Relaxed structures from a DFT study of O at the Σ7 (21-30)[0001] symmetric tilt grain boundary in hcp Ru

They can include metastable forms and reference structures, such as a clean host or a free molecule. Learned potentials proposed many of the starting structures, and made any amorphous part.

A periodic cell (ORu108), relaxed in r2SCAN with the first 16 atoms held:
109
Lattice="4.2623 7.1544 0 -4.2623 7.1544 0 0 0 24.4834" pbc="T T T"
Ru 1.066 2.713 0.559
Ru -1.065 4.311 0.594
Ru 1.066 9.867 0.559
Ru -1.065 11.465 0.594
Ru -3.196 7.284 0.99
Ru 1.066 7.285 0.99
Ru -1.065 8.839 1.774
Ru 3.197 8.84 1.774
Ru 1.066 2.329 22.514
Ru 1.066 9.484 22.514
Ru -1.065 6.449 23.426
Ru 3.197 6.448 23.426
Ru 1.066 4.989 23.677
Ru 1.066 12.144 23.677
Ru -1.065 8.812 23.876
Ru 3.197 8.812 23.876
Ru 1.061 4.779 2.068
Ru 1.059 11.932 2.071
Ru -1.073 6.262 2.342
Ru 3.19 6.266 2.339
Ru 1.058 2.142 3.126
Ru 1.058 9.299 3.122
Ru -1.075 3.716 3.293
Ru -1.075 10.869 3.295
Ru -3.207 6.75 3.834
Ru 1.054 6.756 3.83
Ru -1.083 8.248 4.272
Ru 3.183 8.245 4.287
Ru 1.051 4.175 4.768
Ru 1.054 11.333 4.772
Ru -1.089 5.72 5.013
Ru 3.183 5.718 5.006
Ru -3.214 8.728 5.744
Ru 1.033 8.739 5.722
Ru -1.082 3.111 5.988
Ru -1.089 10.277 6
Ru -3.216 6.192 6.488
Ru 1.029 6.19 6.463
Ru -1.104 7.686 6.915
Ru 3.178 7.707 6.876
Ru 1.048 3.588 7.444
Ru 1.047 10.745 7.468
Ru -1.091 5.126 7.638
Ru -1.084 12.263 7.615
Ru 1.009 8.23 8.327
Ru -3.211 8.16 8.451
Ru -1.051 2.572 8.661
Ru -1.1 9.673 8.656
O 2.488 7.004 8.873
Ru -3.195 5.647 9.044
Ru 1.026 5.602 9.004
Ru -1.116 7.185 9.823
Ru 1.06 2.969 10.197
Ru -1.048 4.578 10.233
Ru 1.102 10.09 10.19
Ru -1.036 11.654 10.21
Ru 3.478 7.019 10.62
Ru -3.163 5.412 11.443
Ru 1.113 5.478 11.437
Ru -1.015 9.389 11.59
Ru -1.032 2.266 11.66
Ru 1.107 7.91 11.835
Ru -3.1 7.945 11.908
Ru -1.01 4.718 12.784
Ru -1.031 11.878 12.768
Ru 1.118 3.206 12.902
Ru 1.1 10.351 12.896
Ru -1.023 7.251 13.446
Ru 3.241 7.289 13.393
Ru -3.165 5.731 13.934
Ru 1.117 5.724 13.95
Ru -1.024 9.783 14.35
Ru -1.027 2.637 14.354
Ru -3.157 8.263 14.63
Ru 1.108 8.259 14.618
Ru -1.03 5.155 15.359
Ru -1.027 12.308 15.357
Ru 1.102 3.627 15.592
Ru 1.1 10.778 15.588
Ru -1.033 7.688 16.099
Ru 3.228 7.686 16.121
Ru -3.169 6.155 16.515
Ru 1.1 6.151 16.517
Ru -1.037 3.052 17.045
Ru -1.037 10.208 17.04
Ru -3.167 8.672 17.309
Ru 1.092 8.672 17.303
Ru -1.041 5.594 17.98
Ru 3.222 5.594 17.982
Ru 1.09 4.062 18.246
Ru 1.089 11.214 18.244
Ru -1.043 8.112 18.769
Ru 3.217 8.113 18.766
Ru -3.176 6.573 19.182
Ru 1.086 6.573 19.183
Ru -1.048 3.495 19.698
Ru -1.048 10.647 19.697
Ru 1.082 1.965 19.92
Ru 1.083 9.12 19.919
Ru -1.052 5.995 20.66
Ru 3.211 5.994 20.662
Ru 1.078 4.463 20.942
Ru 1.078 11.617 20.942
Ru -1.055 8.553 21.338
Ru 3.207 8.552 21.339
Ru -3.185 7.015 21.809
Ru 1.077 7.015 21.809
Ru -1.058 3.928 22.405
Ru -1.059 11.082 22.406

A periodic cell (ORu108), relaxed in r2SCAN with the first 16 atoms held:
109
Lattice="4.2623 7.1544 0 -4.2623 7.1544 0 0 0 24.4834" pbc="T T T"
Ru 1.066 2.713 0.559
Ru -1.065 4.311 0.594
Ru 1.066 9.867 0.559
Ru -1.065 11.465 0.594
Ru -3.196 7.284 0.99
Ru 1.066 7.285 0.99
Ru -1.065 8.839 1.774
Ru 3.197 8.84 1.774
Ru 1.066 2.329 22.514
Ru 1.066 9.484 22.514
Ru -1.065 6.449 23.426
Ru 3.197 6.448 23.426
Ru 1.066 4.989 23.677
Ru 1.066 12.144 23.677
Ru -1.065 8.812 23.876
Ru 3.197 8.812 23.876
Ru 1.067 4.814 2.059
Ru 1.067 11.968 2.06
Ru -1.065 6.299 2.328
Ru 3.199 6.3 2.327
Ru 1.067 2.234 3.121
Ru 1.067 9.388 3.121
Ru -1.064 3.783 3.291
Ru -1.064 10.939 3.29
Ru -3.194 6.845 3.819
Ru 1.067 6.844 3.817
Ru -1.063 8.358 4.271
Ru 3.199 8.359 4.274
Ru 1.068 4.291 4.759
Ru 1.069 11.446 4.759
Ru -1.063 5.831 5.02
Ru 3.2 5.833 5.013
Ru -3.194 8.873 5.716
Ru 1.07 8.875 5.718
Ru -1.063 3.255 5.97
Ru -1.062 10.408 5.96
Ru -3.194 6.341 6.494
Ru 1.071 6.343 6.49
Ru -1.061 7.862 6.893
Ru 3.2 7.864 6.908
Ru 1.067 3.783 7.426
Ru 1.071 10.937 7.428
Ru -1.062 5.31 7.649
Ru -1.059 12.469 7.637
Ru -3.2 8.393 8.374
Ru 1.076 8.395 8.376
Ru -1.058 9.908 8.636
Ru -1.064 2.775 8.666
Ru -3.177 5.829 9.071
Ru 1.052 5.815 9.06
Ru -1.058 7.345 9.501
Ru 3.198 7.334 9.534
Ru 1.05 3.256 10.107
Ru 1.083 10.422 10.125
Ru -1.049 11.929 10.206
Ru -1.061 4.866 10.311
Ru -3.18 7.873 11.091
Ru 1.046 7.907 11.113
Ru -1.054 9.364 11.291
Ru -1.072 2.133 11.428
Ru 1.265 5.582 11.539
Ru 0.922 12.71 11.6
Ru 1.214 2.615 12.831
Ru -1.504 4.411 12.797
O 0.423 4.373 12.787
Ru 0.964 9.863 12.832
Ru -1.035 11.588 12.823
Ru -1.142 7.119 13.208
Ru 3.227 7.099 13.2
Ru -3.295 5.553 14.045
Ru 1.202 5.584 14.07
Ru -1.086 2.329 14.331
Ru -1.052 9.512 14.436
Ru 1.043 8.012 14.636
Ru -3.204 8.009 14.669
Ru -1.075 4.967 15.323
Ru -1.064 12.058 15.44
Ru 1.046 3.402 15.581
Ru 1.07 10.561 15.581
Ru -1.067 7.46 16.129
Ru 3.193 7.467 16.105
Ru 1.052 5.943 16.562
Ru -3.195 5.952 16.567
Ru -1.071 2.884 17.02
Ru -1.066 10.026 17.046
Ru -3.201 8.492 17.298
Ru 1.067 8.492 17.297
Ru -1.067 5.433 17.998
Ru 3.193 5.438 18.017
Ru 1.059 3.905 18.245
Ru 1.067 11.058 18.245
Ru -1.068 7.972 18.78
Ru 3.194 7.976 18.77
Ru -3.2 6.451 19.187
Ru 1.067 6.452 19.189
Ru -1.068 3.374 19.703
Ru -1.067 10.528 19.712
Ru 1.064 1.842 19.93
Ru 1.064 8.996 19.927
Ru -1.067 5.916 20.651
Ru 3.196 5.918 20.662
Ru 1.064 4.391 20.93
Ru 1.065 11.547 20.932
Ru -1.065 8.475 21.359
Ru 3.196 8.477 21.356
Ru -3.196 6.962 21.808
Ru 1.063 6.962 21.809
Ru -1.066 3.901 22.407
Ru -1.066 11.057 22.408

A slab (ORu108, net moment 4.3 μB), relaxed in r2SCAN with the first 16 atoms held:
109
Lattice="4.2623 7.1544 0 -4.2623 7.1544 0 0 0 36.46" pbc="T T F"
Ru 1.067 2.347 16.278
Ru 1.067 9.502 16.278
Ru -1.064 6.462 17.182
Ru 3.198 6.462 17.182
Ru 1.067 4.999 17.436
Ru 1.067 12.153 17.436
Ru -1.064 8.826 17.639
Ru 3.198 8.826 17.639
Ru 1.067 2.718 18.807
Ru -1.064 4.32 18.838
Ru 1.067 9.873 18.807
Ru -1.064 11.473 18.838
Ru -3.195 7.293 19.244
Ru 1.067 7.293 19.244
Ru -1.064 8.841 20.022
Ru 3.198 8.842 20.022
O 0.047 10.638 5.227
Ru -1.032 11.596 6.441
Ru -1.072 4.444 6.518
Ru 1.05 10.005 6.717
Ru 1.073 2.891 6.782
Ru -1.066 6.936 7.329
Ru 3.196 6.897 7.301
Ru 1.086 5.444 7.569
Ru -3.181 5.477 7.618
Ru -1.074 2.339 8.126
Ru -1.075 9.488 8.185
Ru -3.201 8.005 8.428
Ru 1.075 8.017 8.404
Ru -1.059 4.935 9.034
Ru -1.065 12.075 9.03
Ru 1.066 3.413 9.312
Ru 1.065 10.568 9.304
Ru -1.058 7.467 9.892
Ru 3.19 7.469 9.886
Ru -3.194 5.946 10.217
Ru 1.067 5.946 10.22
Ru -1.064 2.873 10.794
Ru -1.065 10.029 10.798
Ru -3.199 8.491 11.065
Ru 1.069 8.493 11.059
Ru -1.065 5.437 11.727
Ru 3.199 5.44 11.723
Ru 1.068 3.907 11.992
Ru 1.067 11.063 11.993
Ru -1.062 7.976 12.537
Ru 3.196 7.977 12.535
Ru -3.195 6.457 12.909
Ru 1.067 6.454 12.908
Ru -1.064 3.384 13.447
Ru -1.064 10.539 13.451
Ru 1.066 1.852 13.681
Ru 1.067 9.006 13.681
Ru -1.065 5.929 14.387
Ru 3.199 5.928 14.384
Ru 1.067 4.402 14.682
Ru 1.067 11.554 14.678
Ru -1.065 8.487 15.116
Ru 3.198 8.488 15.115
Ru -3.196 6.969 15.554
Ru 1.067 6.969 15.551
Ru -1.064 3.916 16.167
Ru -1.064 11.071 16.168
Ru 1.067 4.815 20.316
Ru 1.067 11.969 20.316
Ru -1.064 6.302 20.596
Ru 3.198 6.302 20.596
Ru 1.067 2.236 21.374
Ru 1.067 9.39 21.374
Ru -1.064 3.785 21.547
Ru -1.064 10.939 21.547
Ru -3.196 6.845 22.091
Ru 1.067 6.845 22.091
Ru -1.064 8.362 22.531
Ru 3.198 8.362 22.531
Ru 1.067 4.296 23.026
Ru 1.067 11.45 23.026
Ru -1.064 5.835 23.305
Ru 3.198 5.835 23.305
Ru -3.195 8.877 23.977
Ru 1.067 8.877 23.977
Ru -1.064 3.266 24.227
Ru -1.064 10.42 24.227
Ru -3.195 6.338 24.78
Ru 1.067 6.338 24.78
Ru -1.064 7.86 25.15
Ru 3.198 7.86 25.15
Ru 1.067 3.783 25.695
Ru 1.067 10.938 25.695
Ru -1.064 5.309 25.962
Ru -1.064 12.463 25.962
Ru -3.196 8.409 26.614
Ru 1.067 8.409 26.614
Ru -1.064 2.785 26.909
Ru -1.064 9.939 26.909
Ru -3.196 5.825 27.438
Ru 1.067 5.825 27.438
Ru -1.064 7.34 27.795
Ru 3.198 7.34 27.795
Ru 1.067 3.287 28.351
Ru 1.067 10.441 28.351
Ru -1.064 4.813 28.643
Ru -1.064 11.967 28.643
Ru -3.196 7.731 29.194
Ru 1.067 7.731 29.194
Ru -1.064 2.219 29.444
Ru -1.064 9.373 29.444
Ru -3.195 5.501 29.96
Ru 1.067 5.501 29.959

A slab (ORu107, net moment 6.6 μB), relaxed in r2SCAN with the first 16 atoms held:
108
Lattice="4.2623 7.1544 0 -4.2623 7.1544 0 0 0 36.46" pbc="T T F"
Ru 1.067 2.347 16.278
Ru 1.067 9.502 16.278
Ru -1.064 6.462 17.182
Ru 3.198 6.462 17.182
Ru 1.067 4.999 17.436
Ru 1.067 12.153 17.436
Ru -1.064 8.826 17.639
Ru 3.198 8.826 17.639
Ru 1.067 2.718 18.807
Ru -1.064 4.32 18.838
Ru 1.067 9.873 18.807
Ru -1.064 11.473 18.838
Ru -3.195 7.293 19.244
Ru 1.067 7.293 19.244
Ru -1.064 8.841 20.022
Ru 3.198 8.842 20.022
Ru -1.064 4.442 6.503
Ru -1.064 11.597 6.503
Ru 1.067 2.882 6.756
Ru 1.067 10.036 6.756
Ru -1.064 6.93 7.322
Ru 3.198 6.93 7.322
Ru -3.196 5.443 7.58
Ru 1.067 5.443 7.58
Ru -1.064 2.341 8.142
Ru -1.064 9.495 8.142
Ru -3.196 8.003 8.432
Ru 1.067 8.003 8.432
Ru -1.064 4.934 9.027
Ru -1.064 12.088 9.027
Ru 1.067 3.41 9.303
Ru 1.067 10.565 9.303
Ru -1.064 7.469 9.898
Ru 3.198 7.469 9.898
Ru -3.196 5.951 10.221
Ru 1.067 5.951 10.221
Ru -1.064 2.875 10.798
Ru -1.064 10.03 10.798
Ru -3.196 8.494 11.066
Ru 1.067 8.494 11.066
Ru -1.064 5.438 11.723
Ru 3.198 5.438 11.723
Ru 1.067 3.908 11.99
Ru 1.067 11.062 11.99
Ru -1.064 7.978 12.538
Ru 3.198 7.978 12.538
Ru -3.196 6.455 12.91
Ru 1.067 6.455 12.91
Ru -1.064 3.386 13.449
Ru -1.064 10.541 13.449
Ru 1.067 1.853 13.683
Ru 1.067 9.008 13.683
Ru -1.064 5.928 14.39
Ru 3.198 5.928 14.39
Ru 1.067 4.403 14.683
Ru 1.067 11.557 14.683
Ru -1.064 8.488 15.116
Ru 3.198 8.488 15.116
Ru -3.196 6.971 15.552
Ru 1.067 6.971 15.552
Ru -1.064 3.915 16.168
Ru -1.064 11.07 16.167
Ru 1.065 4.817 20.315
Ru 1.067 11.97 20.319
Ru -1.065 6.304 20.6
Ru 3.199 6.303 20.605
Ru 1.067 2.233 21.373
Ru 1.066 9.389 21.375
Ru -1.064 3.786 21.544
Ru -1.065 10.939 21.542
Ru -3.195 6.845 22.103
Ru 1.064 6.847 22.098
Ru -1.066 8.36 22.535
Ru 3.198 8.359 22.533
Ru 1.067 4.295 23.021
Ru 1.066 11.447 23.023
Ru -1.068 5.828 23.302
Ru 3.199 5.832 23.296
Ru -3.196 8.879 23.975
Ru 1.066 8.881 23.978
Ru -1.063 3.268 24.22
Ru -1.064 10.421 24.224
Ru -3.197 6.332 24.804
Ru 1.064 6.332 24.778
Ru 3.192 7.855 25.148
Ru -1.064 7.86 25.154
Ru 1.076 3.788 25.689
Ru 1.067 10.938 25.696
Ru -1.073 5.312 25.976
Ru -1.07 12.471 25.963
Ru -3.191 8.378 26.621
Ru 1.06 8.396 26.636
Ru -1.07 2.771 26.889
Ru -1.052 9.929 26.894
Ru 1.061 5.846 27.44
Ru -3.205 5.832 27.48
Ru -1.065 7.338 27.796
Ru 3.185 7.344 27.799
Ru 1.048 3.248 28.306
Ru 1.081 10.447 28.323
Ru -1.022 4.788 28.608
Ru -1.048 11.963 28.622
Ru 1.012 7.709 29.239
Ru -3.183 7.894 29.16
Ru -1.132 2.248 29.416
Ru -1.055 9.532 29.494
Ru 1.101 5.334 29.948
O -1.576 11.311 30.466

A slab (ORu108, net moment 5.5 μB), relaxed in r2SCAN with the first 16 atoms held:
109
Lattice="4.2623 7.1544 0 -4.2623 7.1544 0 0 0 36.46" pbc="T T F"
Ru 1.067 2.347 16.278
Ru 1.067 9.502 16.278
Ru -1.064 6.462 17.182
Ru 3.198 6.462 17.182
Ru 1.067 4.999 17.436
Ru 1.067 12.153 17.436
Ru -1.064 8.826 17.639
Ru 3.198 8.826 17.639
Ru 1.067 2.718 18.807
Ru -1.064 4.32 18.838
Ru 1.067 9.873 18.807
Ru -1.064 11.473 18.838
Ru -3.195 7.293 19.244
Ru 1.067 7.293 19.244
Ru -1.064 8.841 20.022
Ru 3.198 8.842 20.022
O 2.127 5.945 5.869
Ru -1.11 4.431 6.495
Ru -0.965 11.625 6.526
Ru 1.048 9.997 6.737
Ru 1.037 2.827 6.759
Ru 3.196 6.945 7.268
Ru -1.082 6.951 7.324
Ru 1.072 5.441 7.544
Ru -3.182 5.452 7.612
Ru -1.068 2.339 8.148
Ru -1.066 9.505 8.123
Ru -3.209 8.003 8.436
Ru 1.05 8.019 8.447
Ru -1.044 4.935 9.016
Ru -1.051 12.087 9.056
Ru 1.077 3.413 9.29
Ru 1.074 10.556 9.301
Ru -1.072 7.469 9.906
Ru 3.191 7.465 9.894
Ru -3.191 5.948 10.23
Ru 1.074 5.947 10.202
Ru -1.061 2.875 10.795
Ru -1.07 10.029 10.791
Ru -3.199 8.489 11.069
Ru 1.063 8.491 11.066
Ru -1.059 5.438 11.715
Ru 3.198 5.439 11.723
Ru 1.066 3.908 11.987
Ru 1.07 11.061 11.989
Ru -1.064 7.978 12.54
Ru 3.197 7.978 12.541
Ru -3.196 6.454 12.908
Ru 1.066 6.455 12.912
Ru -1.066 10.54 13.448
Ru -1.063 3.386 13.451
Ru 1.068 1.854 13.682
Ru 1.067 9.009 13.681
Ru -1.065 5.928 14.387
Ru 3.199 5.928 14.391
Ru 1.067 4.403 14.683
Ru 1.067 11.557 14.682
Ru -1.064 8.49 15.116
Ru 3.198 8.489 15.114
Ru 1.066 6.971 15.548
Ru -3.195 6.971 15.552
Ru -1.064 3.916 16.166
Ru -1.064 11.07 16.167
Ru 1.067 4.814 20.316
Ru 1.067 11.969 20.316
Ru -1.064 6.302 20.596
Ru 3.198 6.302 20.596
Ru 1.067 2.236 21.374
Ru 1.067 9.39 21.374
Ru -1.064 3.785 21.547
Ru -1.064 10.939 21.547
Ru -3.195 6.845 22.092
Ru 1.067 6.845 22.091
Ru -1.064 8.363 22.531
Ru 3.198 8.363 22.531
Ru 1.067 4.296 23.026
Ru 1.067 11.451 23.026
Ru -1.064 5.835 23.305
Ru 3.198 5.835 23.305
Ru -3.196 8.877 23.978
Ru 1.067 8.877 23.978
Ru -1.064 3.266 24.227
Ru -1.064 10.42 24.228
Ru -3.196 6.339 24.78
Ru 1.067 6.339 24.78
Ru -1.064 7.86 25.151
Ru 3.198 7.86 25.151
Ru 1.067 3.784 25.695
Ru 1.067 10.938 25.696
Ru -1.064 5.309 25.962
Ru -1.064 12.464 25.962
Ru -3.195 8.41 26.614
Ru 1.067 8.41 26.614
Ru -1.064 2.785 26.909
Ru -1.064 9.939 26.909
Ru -3.195 5.826 27.438
Ru 1.067 5.826 27.438
Ru -1.064 7.34 27.795
Ru 3.198 7.34 27.795
Ru 1.067 3.287 28.351
Ru 1.067 10.441 28.351
Ru -1.064 4.813 28.643
Ru -1.064 11.968 28.643
Ru -3.195 7.732 29.194
Ru 1.067 7.732 29.194
Ru -1.064 2.22 29.444
Ru -1.064 9.374 29.444
Ru -3.195 5.501 29.96
Ru 1.067 5.501 29.96

A slab (ORu108, net moment 3.9 μB), relaxed in r2SCAN with the first 16 atoms held:
109
Lattice="4.2623 7.1544 0 -4.2623 7.1544 0 0 0 36.46" pbc="T T F"
Ru 1.067 2.347 16.278
Ru 1.067 9.502 16.278
Ru -1.064 6.462 17.182
Ru 3.198 6.462 17.182
Ru 1.067 4.999 17.436
Ru 1.067 12.153 17.436
Ru -1.064 8.826 17.639
Ru 3.198 8.826 17.639
Ru 1.067 2.718 18.807
Ru -1.064 4.32 18.838
Ru 1.067 9.873 18.807
Ru -1.064 11.473 18.838
Ru -3.195 7.293 19.244
Ru 1.067 7.293 19.244
Ru -1.064 8.841 20.022
Ru 3.198 8.842 20.022
Ru -1.064 4.442 6.502
Ru -1.064 11.597 6.502
Ru 1.067 2.882 6.756
Ru 1.067 10.037 6.756
Ru -1.064 6.93 7.322
Ru 3.198 6.93 7.322
Ru -3.195 5.443 7.58
Ru 1.067 5.443 7.58
Ru -1.064 2.341 8.142
Ru -1.064 9.495 8.142
Ru -3.195 8.003 8.432
Ru 1.067 8.003 8.432
Ru -1.064 4.934 9.027
Ru -1.064 12.088 9.027
Ru 1.067 3.41 9.303
Ru 1.067 10.565 9.303
Ru -1.064 7.469 9.898
Ru 3.198 7.469 9.898
Ru -3.195 5.951 10.221
Ru 1.067 5.951 10.221
Ru -1.064 2.875 10.798
Ru -1.064 10.03 10.798
Ru -3.195 8.494 11.065
Ru 1.067 8.494 11.065
Ru -1.064 5.438 11.723
Ru 3.198 5.438 11.723
Ru 1.067 3.908 11.99
Ru 1.067 11.062 11.99
Ru -1.064 7.978 12.537
Ru 3.198 7.978 12.537
Ru -3.195 6.455 12.91
Ru 1.067 6.455 12.91
Ru -1.064 3.386 13.449
Ru -1.064 10.541 13.449
Ru 1.067 1.853 13.682
Ru 1.067 9.008 13.682
Ru -1.064 5.928 14.39
Ru 3.198 5.928 14.39
Ru 1.067 4.403 14.683
Ru 1.067 11.557 14.683
Ru -1.064 8.488 15.116
Ru 3.198 8.488 15.116
Ru -3.195 6.971 15.552
Ru 1.067 6.971 15.552
Ru -1.064 3.916 16.167
Ru -1.064 11.07 16.167
Ru 1.067 4.816 20.315
Ru 1.067 11.969 20.317
Ru -1.064 6.303 20.596
Ru 3.198 6.303 20.594
Ru 1.068 2.236 21.376
Ru 1.067 9.392 21.374
Ru -1.065 10.94 21.546
Ru -1.063 3.786 21.55
Ru -3.195 6.846 22.09
Ru 1.067 6.846 22.091
Ru -1.066 8.364 22.535
Ru 3.2 8.364 22.531
Ru 1.067 4.298 23.024
Ru 1.067 11.451 23.023
Ru -1.066 5.835 23.302
Ru 3.199 5.835 23.302
Ru -3.194 8.881 23.981
Ru 1.067 8.88 23.978
Ru -1.063 3.268 24.224
Ru -1.064 10.421 24.223
Ru -3.195 6.34 24.783
Ru 1.063 6.34 24.777
Ru 3.202 7.862 25.147
Ru -1.068 7.86 25.158
Ru 1.068 3.784 25.699
Ru 1.067 10.94 25.692
Ru -1.067 5.314 25.967
Ru -1.064 12.468 25.965
Ru -3.196 8.407 26.629
Ru 1.069 8.408 26.605
Ru -1.069 2.772 26.901
Ru -1.055 9.935 26.901
Ru -3.192 5.819 27.436
Ru 1.056 5.843 27.442
Ru -1.088 7.341 27.828
Ru 3.191 7.341 27.758
Ru 1.078 3.322 28.301
Ru 1.074 10.45 28.35
Ru -1.068 4.786 28.636
Ru -1.066 11.975 28.626
Ru 1.081 7.753 29.177
Ru -3.222 7.741 29.307
Ru -1.053 9.403 29.442
Ru -1.047 2.203 29.497
Ru -3.194 5.437 29.958
Ru 1.072 5.513 29.955
O 0.184 1.582 30.747

A slab (ORu108, net moment 4.4 μB), relaxed in r2SCAN with the first 16 atoms held:
109
Lattice="4.2623 7.1544 0 -4.2623 7.1544 0 0 0 36.46" pbc="T T F"
Ru 1.067 2.347 16.278
Ru 1.067 9.502 16.278
Ru -1.064 6.462 17.182
Ru 3.198 6.462 17.182
Ru 1.067 4.999 17.436
Ru 1.067 12.153 17.436
Ru -1.064 8.826 17.639
Ru 3.198 8.826 17.639
Ru 1.067 2.718 18.807
Ru -1.064 4.32 18.838
Ru 1.067 9.873 18.807
Ru -1.064 11.473 18.838
Ru -3.195 7.293 19.244
Ru 1.067 7.293 19.244
Ru -1.064 8.841 20.022
Ru 3.198 8.842 20.022
Ru -1.065 4.443 6.503
Ru -1.065 11.597 6.503
Ru 1.066 2.882 6.756
Ru 1.067 10.037 6.756
Ru -1.065 6.93 7.322
Ru 3.198 6.93 7.322
Ru -3.196 5.443 7.58
Ru 1.067 5.443 7.58
Ru -1.065 2.341 8.142
Ru -1.065 9.496 8.142
Ru -3.196 8.004 8.432
Ru 1.067 8.004 8.432
Ru -1.065 4.934 9.027
Ru -1.065 12.088 9.027
Ru 1.067 3.41 9.303
Ru 1.067 10.565 9.303
Ru -1.065 7.469 9.898
Ru 3.198 7.469 9.898
Ru -3.196 5.951 10.221
Ru 1.067 5.951 10.221
Ru -1.065 2.876 10.798
Ru -1.065 10.03 10.798
Ru -3.196 8.494 11.066
Ru 1.067 8.494 11.065
Ru -1.064 5.438 11.723
Ru 3.198 5.438 11.723
Ru 1.067 3.908 11.99
Ru 1.067 11.062 11.99
Ru -1.064 7.979 12.537
Ru 3.198 7.979 12.537
Ru -3.196 6.455 12.91
Ru 1.067 6.455 12.91
Ru -1.064 3.387 13.449
Ru -1.064 10.541 13.449
Ru 1.067 1.854 13.682
Ru 1.067 9.008 13.682
Ru -1.064 5.929 14.39
Ru 3.198 5.928 14.39
Ru 1.067 4.403 14.683
Ru 1.067 11.558 14.683
Ru -1.064 8.488 15.116
Ru 3.198 8.488 15.116
Ru -3.195 6.971 15.552
Ru 1.067 6.971 15.552
Ru -1.064 3.916 16.167
Ru -1.065 11.07 16.167
Ru 1.066 4.814 20.318
Ru 1.067 11.97 20.315
Ru -1.065 6.302 20.594
Ru 3.197 6.302 20.594
Ru 1.066 2.238 21.373
Ru 1.066 9.391 21.375
Ru -1.066 3.785 21.548
Ru -1.065 10.94 21.546
Ru -3.196 6.845 22.086
Ru 1.066 6.845 22.09
Ru -1.067 8.364 22.531
Ru 3.199 8.364 22.532
Ru 1.065 4.297 23.024
Ru 1.066 11.449 23.027
Ru -1.065 5.836 23.306
Ru 3.198 5.836 23.306
Ru -3.196 8.877 23.984
Ru 1.066 8.877 23.977
Ru -1.064 3.262 24.225
Ru -1.068 10.418 24.224
Ru -3.198 6.343 24.787
Ru 1.066 6.342 24.784
Ru -1.066 7.86 25.15
Ru 3.198 7.861 25.152
Ru 1.066 3.784 25.697
Ru 1.067 10.932 25.694
Ru -1.061 5.304 25.958
Ru -1.072 12.461 25.961
Ru -3.198 8.403 26.602
Ru 1.064 8.41 26.61
Ru -1.058 2.796 26.917
Ru -1.07 9.951 26.908
Ru -3.193 5.794 27.408
Ru 1.065 5.813 27.446
Ru -1.071 7.327 27.774
Ru 3.212 7.332 27.788
Ru 1.054 3.293 28.407
Ru 1.056 10.433 28.355
Ru -1.08 4.83 28.64
Ru -1.048 11.987 28.637
Ru 1.072 7.753 29.197
Ru -3.193 7.735 29.287
Ru -1.063 9.326 29.417
Ru -1.128 2.217 29.453
Ru -3.205 5.521 29.938
Ru 1.062 5.56 29.969
O 1.322 2.314 30.244

A slab (ORu108, net moment 4.4 μB), relaxed in r2SCAN with the first 16 atoms held:
109
Lattice="4.2623 7.1544 0 -4.2623 7.1544 0 0 0 36.46" pbc="T T F"
Ru 1.067 2.347 16.278
Ru 1.067 9.502 16.278
Ru -1.064 6.462 17.182
Ru 3.198 6.462 17.182
Ru 1.067 4.999 17.436
Ru 1.067 12.153 17.436
Ru -1.064 8.826 17.639
Ru 3.198 8.826 17.639
Ru 1.067 2.718 18.807
Ru -1.064 4.32 18.838
Ru 1.067 9.873 18.807
Ru -1.064 11.473 18.838
Ru -3.195 7.293 19.244
Ru 1.067 7.293 19.244
Ru -1.064 8.841 20.022
Ru 3.198 8.842 20.022
O 1.369 4.591 5.654
Ru -1.113 4.454 6.48
Ru -1.059 11.554 6.511
Ru 1.058 2.916 6.776
Ru 1.06 10.046 6.762
Ru -1.071 6.958 7.324
Ru 3.23 6.962 7.32
Ru 1.065 5.435 7.525
Ru -3.199 5.436 7.581
Ru -1.057 2.336 8.141
Ru -1.073 9.49 8.154
Ru -3.196 7.997 8.425
Ru 1.068 7.995 8.428
Ru -1.058 4.952 9.015
Ru -1.067 12.105 9.032
Ru 1.061 3.405 9.32
Ru 1.064 10.563 9.298
Ru -1.065 7.468 9.899
Ru 3.198 7.466 9.894
Ru -3.191 5.942 10.223
Ru 1.069 5.954 10.22
Ru -1.064 2.88 10.797
Ru -1.065 10.034 10.796
Ru -3.197 8.498 11.062
Ru 1.067 8.495 11.059
Ru -1.062 5.435 11.721
Ru 3.196 5.437 11.722
Ru 1.067 3.908 11.991
Ru 1.067 11.063 11.988
Ru -1.065 7.981 12.536
Ru 3.198 7.981 12.536
Ru -3.195 6.453 12.907
Ru 1.067 6.456 12.911
Ru -1.064 3.387 13.447
Ru -1.065 10.541 13.449
Ru 1.067 1.852 13.681
Ru 1.066 9.008 13.682
Ru -1.065 5.929 14.389
Ru 3.198 5.929 14.391
Ru 1.067 4.405 14.686
Ru 1.067 11.558 14.682
Ru -1.065 8.488 15.116
Ru 3.199 8.488 15.116
Ru 1.066 6.972 15.548
Ru -3.195 6.972 15.552
Ru -1.065 3.916 16.167
Ru -1.064 11.07 16.167
Ru 1.067 4.814 20.317
Ru 1.067 11.969 20.317
Ru -1.064 6.302 20.596
Ru 3.198 6.302 20.596
Ru 1.067 2.236 21.374
Ru 1.067 9.39 21.374
Ru -1.064 3.785 21.547
Ru -1.064 10.939 21.547
Ru -3.196 6.845 22.092
Ru 1.067 6.845 22.091
Ru -1.064 8.362 22.531
Ru 3.198 8.362 22.531
Ru 1.067 4.296 23.026
Ru 1.067 11.45 23.026
Ru -1.064 5.835 23.305
Ru 3.198 5.835 23.305
Ru -3.196 8.877 23.977
Ru 1.067 8.877 23.978
Ru -1.064 3.266 24.228
Ru -1.064 10.42 24.228
Ru -3.196 6.338 24.78
Ru 1.067 6.338 24.78
Ru -1.064 7.86 25.151
Ru 3.198 7.86 25.151
Ru 1.067 3.784 25.695
Ru 1.067 10.938 25.696
Ru -1.064 5.309 25.962
Ru -1.064 12.463 25.962
Ru -3.195 8.409 26.614
Ru 1.067 8.409 26.614
Ru -1.064 2.785 26.909
Ru -1.064 9.939 26.909
Ru -3.196 5.826 27.438
Ru 1.067 5.826 27.438
Ru -1.064 7.34 27.795
Ru 3.198 7.34 27.795
Ru 1.067 3.287 28.351
Ru 1.067 10.441 28.351
Ru -1.064 4.813 28.644
Ru -1.064 11.968 28.644
Ru -3.195 7.731 29.194
Ru 1.067 7.731 29.194
Ru -1.064 2.219 29.444
Ru -1.065 9.374 29.444
Ru -3.195 5.501 29.959
Ru 1.067 5.501 29.959
